Relaxed crystal structures

Cs2RhPb4 (I4/mcm), relaxed in r2SCAN:
{"group": "I4/mcm", "cell": {"a": 14.362, "c": 5.878}, "sites": [["Rh", "4a", 0, 0, 0.25], ["Cs", "8h", 0.1581, 0.6581, 0], ["Pb", "16k", 0.0632, 0.1558, 0]]}

Cs3RhPb4 (P4/mmm), relaxed in r2SCAN:
{"group": "P4/mmm", "cell": {"a": 11.701, "c": 5.899}, "sites": [["Rh", "2g", 0, 0, 0.2492], ["Pb", "4j", 0.1461, 0.1461, 0], ["Pb", "4m", 0.2065, 0, 0.5], ["Cs", "2f", 0, 0.5, 0], ["Cs", "4k", 0.3108, 0.3108, 0.5]]}

Cs3RhTl4 (P4/mmm), relaxed in r2SCAN:
{"group": "P4/mmm", "cell": {"a": 11.703, "c": 5.531}, "sites": [["Rh", "2g", 0, 0, 0.2554], ["Tl", "4j", 0.1497, 0.1497, 0], ["Tl", "4m", 0.2179, 0, 0.5], ["Cs", "2f", 0, 0.5, 0], ["Cs", "4k", 0.3098, 0.3098, 0.5]]}

Cs3RhTl2Pb2 (P4/mmm), relaxed in r2SCAN:
{"group": "P4/mmm", "cell": {"a": 11.621, "c": 5.724}, "sites": [["Rh", "2g", 0, 0, 0.2608], ["Pb", "4j", 0.1442, 0.1442, 0], ["Tl", "4m", 0.2225, 0, 0.5], ["Cs", "2f", 0, 0.5, 0], ["Cs", "4k", 0.3059, 0.3059, 0.5]]}

Cs3RhTl4 (Cccm), relaxed in r2SCAN:
{"group": "Cccm", "cell": {"a": 17.894, "b": 11.92, "c": 5.873}, "sites": [["Rh", "4a", 0, 0, 0.25], ["Tl", "8l", 0.0473, 0.1895, 0], ["Tl", "8l", 0.1338, 0.9338, 0], ["Cs", "4e", 0.25, 0.25, 0], ["Cs", "8l", 0.8836, 0.3774, 0]]}
